Relaxed structures: Fm-3m LiCl(100) on Fm-3m PbSe(100)

8 cells of LiCl(100) on 5 of PbSe(100), with [010] along [01-3]; the film is strained by −4.4% and −4.4% in the plane and +3.4% along its normal. The learned potential PET-MAD placed the film on the substrate, for up to three pairs of terminations. DFT then relaxed up to 6 Å on each side of the interface, with the rest of the substrate held and the rest of the film rigid, and the same atoms of each slab alone.

The interface (64 Cl, 64 Li, 40 Pb and 40 Se atoms), relaxed in r2SCAN+rVV10:
208
Lattice="4.3452 8.6904 0 -8.6904 4.3452 0 0 0 57.6" pbc="T T F"
Pb -2.178 2.171 7.204
Se -4.348 4.338 7.183
Se -0.002 4.338 7.183
Pb -6.523 6.516 7.204
Pb -2.178 6.516 7.204
Pb 2.167 6.516 7.204
Se -4.348 8.683 7.183
Se -0.003 8.683 7.183
Pb -2.178 10.861 7.204
Se -4.348 13.028 7.183
Se -2.177 2.169 10.088
Pb -4.349 4.345 10.081
Pb -0.003 4.345 10.081
Se -6.522 6.514 10.088
Se -2.177 6.514 10.088
Se 2.168 6.514 10.088
Pb -4.349 8.69 10.081
Pb -0.003 8.69 10.081
Pb 4.342 8.69 10.081
Se -2.177 10.859 10.088
Se 0 0 13.29
Pb -2.173 2.173 13.29
Se -4.345 4.345 13.29
Se 0 4.345 13.29
Pb -6.518 6.518 13.29
Pb -2.173 6.518 13.29
Pb 2.173 6.518 13.29
Se -4.345 8.69 13.29
Se 0 8.69 13.29
Pb -2.173 10.863 13.29
Pb 0 0 16.362
Se -2.173 2.173 16.362
Pb -4.345 4.345 16.362
Pb 0 4.345 16.362
Se -6.518 6.518 16.362
Se -2.173 6.518 16.362
Se 2.173 6.518 16.362
Pb -4.345 8.69 16.362
Pb 0 8.69 16.362
Se -2.173 10.863 16.362
Se 0 0 19.435
Pb -2.173 2.173 19.435
Se -4.345 4.345 19.435
Se 0 4.345 19.435
Pb -6.518 6.518 19.435
Pb -2.173 6.518 19.435
Pb 2.173 6.518 19.435
Se -4.345 8.69 19.435
Se 0 8.69 19.435
Pb -2.173 10.863 19.435
Pb 0 0 22.508
Se -2.173 2.173 22.508
Pb -4.345 4.345 22.508
Pb 0 4.345 22.508
Se -6.518 6.518 22.508
Se -2.173 6.518 22.508
Se 2.173 6.518 22.508
Pb -4.345 8.69 22.508
Pb 0 8.69 22.508
Se -2.173 10.863 22.508
Se -4.344 13.031 25.635
Pb -2.173 2.168 25.682
Se -4.342 4.344 25.706
Se 0.013 4.343 25.693
Pb -6.51 6.521 25.68
Pb -2.159 6.514 25.685
Pb 2.186 6.511 25.686
Se -4.333 8.695 25.656
Se 0.009 8.685 25.686
Pb -2.17 10.871 25.68
Pb -0.015 0.008 28.558
Se -2.18 2.154 28.601
Pb 0.023 4.324 28.593
Pb -4.36 4.358 28.594
Se -6.511 6.524 28.603
Se -2.145 6.516 28.593
Pb -4.311 8.7 28.569
Pb 0.008 8.676 28.598
Se -2.176 10.881 28.627
Se 2.206 6.496 28.691
Li 2.587 6.306 31.611
Cl 3.754 8.468 31.849
Cl -3.898 9.503 31.89
Cl 1.534 4.119 31.956
Cl -6.024 5.153 32.035
Cl 0.436 7.394 31.957
Cl -0.573 10.611 32.019
Li -2.754 11.656 31.983
Cl -1.675 3.059 32.102
Cl -2.818 6.266 32.142
Li 1.601 9.571 32.143
Li 0.502 1.941 32.165
Li -4.998 7.34 32.207
Li -1.732 8.443 32.201
Li -3.853 4.089 32.318
Li -0.631 5.234 32.267
Li -1.683 3.018 34.641
Li 1.568 4.135 34.626
Li -6.053 5.171 34.629
Cl 2.647 6.287 34.645
Li 0.499 7.369 34.632
Li -3.902 9.553 34.64
Li -0.615 10.614 34.628
Cl -2.793 11.695 34.64
Cl 0.482 1.925 34.669
Cl -3.875 4.094 34.744
Cl -0.602 5.205 34.718
Li -2.795 6.285 34.654
Cl -4.975 7.371 34.689
Li 3.737 8.423 34.666
Cl -1.706 8.459 34.683
Cl 1.575 9.53 34.667
Li 0.475 1.932 37.314
Cl -1.697 3.019 37.314
Li -3.87 4.105 37.314
Cl 1.562 4.105 37.314
Cl -6.042 5.191 37.314
Li -0.611 5.191 37.314
Cl -2.784 6.277 37.314
Li 2.648 6.277 37.314
Li -4.956 7.364 37.314
Cl 0.475 7.364 37.314
Li -1.697 8.45 37.314
Cl 3.734 8.45 37.314
Cl -3.87 9.536 37.314
Li 1.562 9.536 37.314
Cl -0.611 10.623 37.314
Li -2.784 11.709 37.314
Cl 0.475 1.932 39.941
Li -1.697 3.019 39.941
Cl -3.87 4.105 39.941
Li 1.562 4.105 39.941
Li -6.042 5.191 39.941
Cl -0.611 5.191 39.941
Li -2.784 6.277 39.941
Cl 2.648 6.277 39.941
Cl -4.956 7.364 39.941
Li 0.475 7.364 39.941
Cl -1.697 8.45 39.941
Li 3.734 8.45 39.941
Li -3.87 9.536 39.941
Cl 1.562 9.536 39.941
Li -0.611 10.623 39.941
Cl -2.784 11.709 39.941
Li 0.475 1.932 42.568
Cl -1.697 3.019 42.568
Li -3.87 4.105 42.568
Cl 1.562 4.105 42.568
Cl -6.042 5.191 42.568
Li -0.611 5.191 42.568
Cl -2.784 6.277 42.568
Li 2.648 6.277 42.568
Li -4.956 7.364 42.568
Cl 0.475 7.364 42.568
Li -1.697 8.45 42.568
Cl 3.734 8.45 42.568
Cl -3.87 9.536 42.568
Li 1.562 9.536 42.568
Cl -0.611 10.623 42.568
Li -2.784 11.709 42.568
Cl 0.475 1.932 45.196
Li -1.697 3.019 45.196
Cl -3.87 4.105 45.196
Li 1.562 4.105 45.196
Li -6.042 5.191 45.196
Cl -0.611 5.191 45.196
Li -2.784 6.277 45.196
Cl 2.648 6.277 45.196
Cl -4.956 7.364 45.196
Li 0.475 7.364 45.196
Cl -1.697 8.45 45.196
Li 3.734 8.45 45.196
Li -3.87 9.536 45.196
Cl 1.562 9.536 45.196
Li -0.611 10.623 45.196
Cl -2.784 11.709 45.196
Cl -1.698 3.017 47.787
Cl 1.561 4.103 47.787
Cl -6.043 5.19 47.787
Cl -2.784 6.276 47.787
Cl 0.475 7.362 47.787
Cl 3.734 8.448 47.787
Cl -3.87 9.535 47.787
Cl -0.612 10.621 47.787
Li 0.475 1.932 47.871
Li -3.87 4.104 47.871
Li -0.611 5.19 47.871
Li 2.648 6.277 47.871
Li -4.956 7.363 47.871
Li -1.697 8.449 47.871
Li 1.562 9.536 47.871
Li -2.783 11.708 47.871
Li -1.695 3.016 50.249
Li 1.564 4.102 50.249
Li -6.04 5.189 50.249
Li -2.781 6.275 50.249
Li 0.477 7.361 50.249
Li 3.736 8.447 50.249
Li -3.868 9.534 50.249
Li -0.609 10.62 50.249
Cl 0.477 1.929 50.457
Cl -3.868 4.101 50.457
Cl -0.609 5.187 50.457
Cl 2.65 6.274 50.457
Cl -4.954 7.36 50.457
Cl -1.695 8.446 50.457
Cl 1.564 9.533 50.457
Cl -2.782 11.705 50.457

The strained slab of Fm-3m LiCl(100) alone (64 Cl and 64 Li atoms), relaxed in r2SCAN+rVV10:
128
Lattice="4.3452 8.6904 0 -8.6904 4.3452 0 0 0 32" pbc="T T F"
Cl -1.692 3.018 6.794
Cl 1.568 4.104 6.788
Cl -6.036 5.192 6.794
Cl -2.778 6.274 6.791
Cl 0.482 7.362 6.793
Cl 3.74 8.448 6.79
Cl -3.862 9.533 6.796
Cl -0.606 10.623 6.792
Li 0.483 1.934 7.002
Li -3.872 4.11 7.005
Li -0.605 5.19 7.005
Li 2.651 6.277 7.005
Li -4.951 7.362 7.008
Li -1.692 8.447 7.005
Li 1.566 9.54 7.006
Li -2.776 11.712 7.006
Li -1.691 3.021 9.369
Li 1.564 4.106 9.376
Li -6.039 5.194 9.389
Li -2.784 6.276 9.373
Li 0.482 7.366 9.374
Li 3.743 8.452 9.365
Li -3.861 9.537 9.37
Li -0.602 10.624 9.371
Cl 0.48 1.932 9.468
Cl -3.863 4.107 9.467
Cl -0.605 5.191 9.468
Cl 2.652 6.279 9.468
Cl -4.953 7.364 9.469
Cl -1.694 8.45 9.469
Cl 1.566 9.537 9.468
Cl -2.777 11.71 9.468
Li 0.479 1.934 12.069
Cl -1.693 3.021 12.069
Li -3.866 4.107 12.069
Cl 1.566 4.107 12.069
Cl -6.038 5.193 12.069
Li -0.607 5.193 12.069
Cl -2.78 6.28 12.069
Li 2.652 6.28 12.069
Li -4.952 7.366 12.069
Cl 0.479 7.366 12.069
Li -1.693 8.452 12.069
Cl 3.738 8.452 12.069
Cl -3.866 9.539 12.069
Li 1.566 9.539 12.069
Cl -0.607 10.625 12.069
Li -2.78 11.711 12.069
Cl 0.479 1.934 14.696
Li -1.693 3.021 14.696
Cl -3.866 4.107 14.696
Li 1.566 4.107 14.696
Li -6.038 5.193 14.696
Cl -0.607 5.193 14.696
Li -2.78 6.28 14.696
Cl 2.652 6.28 14.696
Cl -4.952 7.366 14.696
Li 0.479 7.366 14.696
Cl -1.693 8.452 14.696
Li 3.738 8.452 14.696
Li -3.866 9.539 14.696
Cl 1.566 9.539 14.696
Li -0.607 10.625 14.696
Cl -2.78 11.711 14.696
Li 0.479 1.934 17.324
Cl -1.693 3.021 17.324
Li -3.866 4.107 17.324
Cl 1.566 4.107 17.324
Cl -6.038 5.193 17.324
Li -0.607 5.193 17.324
Cl -2.78 6.28 17.324
Li 2.652 6.28 17.324
Li -4.952 7.366 17.324
Cl 0.479 7.366 17.324
Li -1.693 8.452 17.324
Cl 3.738 8.452 17.324
Cl -3.866 9.539 17.324
Li 1.566 9.539 17.324
Cl -0.607 10.625 17.324
Li -2.78 11.711 17.324
Cl 0.479 1.934 19.951
Li -1.693 3.021 19.951
Cl -3.866 4.107 19.951
Li 1.566 4.107 19.951
Li -6.038 5.193 19.951
Cl -0.607 5.193 19.951
Li -2.78 6.28 19.951
Cl 2.652 6.28 19.951
Cl -4.952 7.366 19.951
Li 0.479 7.366 19.951
Cl -1.693 8.452 19.951
Li 3.738 8.452 19.951
Li -3.866 9.539 19.951
Cl 1.566 9.539 19.951
Li -0.607 10.625 19.951
Cl -2.78 11.711 19.951
Cl -1.694 3.019 22.543
Cl 1.565 4.105 22.543
Cl -6.039 5.192 22.543
Cl -2.78 6.278 22.543
Cl 0.479 7.364 22.543
Cl 3.738 8.451 22.543
Cl -3.866 9.537 22.543
Cl -0.608 10.623 22.543
Li 0.479 1.934 22.626
Li -3.866 4.106 22.626
Li -0.607 5.192 22.626
Li 2.652 6.279 22.626
Li -4.952 7.365 22.626
Li -1.693 8.451 22.626
Li 1.566 9.538 22.626
Li -2.78 11.71 22.626
Li -1.691 3.018 25.004
Li 1.568 4.104 25.004
Li -6.036 5.191 25.004
Li -2.777 6.277 25.004
Li 0.481 7.363 25.004
Li 3.74 8.45 25.004
Li -3.864 9.536 25.004
Li -0.605 10.622 25.004
Cl 0.481 1.931 25.212
Cl -3.864 4.103 25.212
Cl -0.605 5.189 25.212
Cl 2.654 6.276 25.212
Cl -4.95 7.362 25.212
Cl -1.692 8.448 25.212
Cl 1.567 9.535 25.212
Cl -2.778 11.707 25.212
